Relaxed structures: Pnma GeS(001) on Cmc21 Si2N2O(110)

2 cells of GeS(001) on 3 of Si2N2O(110), with [010] along [1-12]; the film is strained by +4.1% and −3.8% in the plane and +0.3% along its normal. The learned potential PET-MAD placed the film on the substrate, for up to three pairs of terminations. DFT then relaxed up to 6 Å on each side of the interface, with the rest of the substrate held and the rest of the film rigid, and the same atoms of each slab alone.

The strained slab of Pnma GeS(001) alone (40 Ge and 40 S atoms), relaxed in r2SCAN+rVV10:
80
Lattice="4.8488 5.2174 0 -9.6977 5.2174 0 0 0 35.84" pbc="T T F"
Ge -1.424 3.119 6.675
Ge 1.002 5.727 6.675
S 0.07 1.636 7.875
S 2.495 4.245 7.875
S -3.318 2.47 7.994
S -0.893 5.08 7.994
Ge -5.06 4.178 8.444
Ge -2.636 6.787 8.444
Ge 1.045 3.123 9.502
Ge 3.47 5.732 9.502
S -3.658 5.315 10.038
S -6.988 6.645 10.042
S -1.234 7.923 10.038
S -4.565 9.253 10.042
Ge -1.898 3.68 10.738
Ge 0.527 6.289 10.739
Ge -7.973 5.121 11.65
Ge -5.547 7.729 11.651
S -3.36 2.611 12.326
S -0.935 5.22 12.326
S 0.038 1.503 12.403
S 2.462 4.111 12.403
Ge -5.02 4.284 12.981
Ge -2.595 6.893 12.981
Ge 1.051 2.979 14.018
Ge 3.476 5.588 14.018
S -3.6 5.393 14.583
S -6.962 6.527 14.62
S -1.176 8.001 14.583
S -4.538 9.136 14.62
Ge -1.913 3.728 15.173
Ge 0.512 6.336 15.173
Ge -7.959 5.024 16.219
Ge -5.534 7.633 16.219
S 0.051 1.475 16.825
S -3.335 2.616 16.788
S 2.475 4.084 16.825
S -0.911 5.225 16.788
Ge -5.02 4.284 17.402
Ge -2.595 6.893 17.402
Ge 1.051 2.979 18.44
Ge 3.476 5.588 18.44
S -3.6 5.393 19.005
S -6.962 6.527 19.041
S -1.176 8.001 19.005
S -4.538 9.136 19.041
Ge -1.913 3.728 19.595
Ge 0.512 6.336 19.595
Ge -7.959 5.024 20.64
Ge -5.534 7.633 20.64
S 0.051 1.475 21.246
S -3.335 2.616 21.209
S 2.475 4.084 21.246
S -0.911 5.225 21.209
Ge -5.02 4.284 21.824
Ge -2.595 6.893 21.824
Ge 1.051 2.979 22.862
Ge 3.476 5.588 22.862
S -3.6 5.393 23.426
S -1.176 8.001 23.426
S -6.992 6.515 23.517
S -4.567 9.124 23.517
Ge -1.901 3.798 24.167
Ge 0.523 6.407 24.167
Ge -7.959 4.971 25.11
Ge -5.535 7.58 25.11
S 0 1.376 25.83
S -3.347 2.716 25.768
S 2.424 3.985 25.83
S -0.922 5.325 25.768
Ge -5.021 4.407 26.333
Ge -2.596 7.016 26.333
Ge 0.993 2.868 27.421
Ge 3.417 5.477 27.421
S -3.565 5.531 27.946
S -6.971 6.384 27.921
S -1.141 8.139 27.946
S -4.547 8.993 27.921
Ge -7.468 4.386 29.208
Ge -5.044 6.995 29.208
